Relaxed crystal structures

HoMg2 (P63/mmc), relaxed in r2SCAN:
{"group": "P6_3/mmc", "cell": {"a": 6.013, "c": 9.787}, "sites": [["Ho", "4f", "1/3", "2/3", 0.0639], ["Mg", "2a", 0, 0, 0], ["Mg", "6h", 0.829, 0.658, 0.25]]}

MgZn2 (P63/mmc), relaxed in PBEsol:
{"group": "P6_3/mmc", "cell": {"a": 5.115, "c": 8.401}, "sites": [["Mg", "4f", "1/3", "2/3", 0.0627], ["Zn", "2a", 0, 0, 0], ["Zn", "6h", 0.8306, 0.6612, 0.25]]}

MgIr (P63/mmc), relaxed in r2SCAN:
{"group": "P6_3/mmc", "cell": {"a": 5.272, "c": 8.285}, "sites": [["Mg", "4f", "1/3", "2/3", 0.0726], ["Mg", "2a", 0, 0, 0], ["Ir", "6h", 0.8284, 0.6568, 0.25]]}

MgPt (P63/mmc), relaxed in r2SCAN:
{"group": "P6_3/mmc", "cell": {"a": 5.442, "c": 7.933}, "sites": [["Mg", "4f", "1/3", "2/3", 0.0665], ["Mg", "2a", 0, 0, 0], ["Pt", "6h", 0.8281, 0.6562, 0.25]]}

LiMg2Ni3 (P63/mmc), relaxed in r2SCAN:
{"group": "P6_3/mmc", "cell": {"a": 4.829, "c": 7.838}, "sites": [["Mg", "4f", "1/3", "2/3", 0.0679], ["Li", "2a", 0, 0, 0], ["Ni", "6h", 0.8297, 0.6594, 0.25]]}

CaMg2 (P63/mmc), relaxed in r2SCAN:
{"group": "P6_3/mmc", "cell": {"a": 6.232, "c": 10.084}, "sites": [["Ca", "4f", "1/3", "2/3", 0.0619], ["Mg", "2a", 0, 0, 0], ["Mg", "6h", 0.8315, 0.663, 0.25]]}

MgB (P63/mmc), relaxed in r2SCAN:
{"group": "P6_3/mmc", "cell": {"a": 3.427, "c": 17.229}, "sites": [["Mg", "4f", "1/3", "2/3", 0.143], ["Mg", "2a", 0, 0, 0], ["B", "6h", 0.8331, 0.6662, 0.25]]}

LiMg2Cu3 (P63/mmc), relaxed in r2SCAN:
{"group": "P6_3/mmc", "cell": {"a": 4.975, "c": 8.071}, "sites": [["Mg", "4f", "1/3", "2/3", 0.0686], ["Li", "2a", 0, 0, 0], ["Cu", "6h", 0.8298, 0.6596, 0.25]]}

LiMg2Zn3 (P63/mmc), relaxed in r2SCAN:
{"group": "P6_3/mmc", "cell": {"a": 5.143, "c": 8.5}, "sites": [["Mg", "4f", "1/3", "2/3", 0.0633], ["Li", "2a", 0, 0, 0], ["Zn", "6h", 0.8315, 0.663, 0.25]]}

MgCu (P63/mmc), relaxed in r2SCAN:
{"group": "P6_3/mmc", "cell": {"a": 5.129, "c": 8.133}, "sites": [["Mg", "4f", "1/3", "2/3", 0.07], ["Mg", "2a", 0, 0, 0], ["Cu", "6h", 0.8251, 0.6502, 0.25]]}
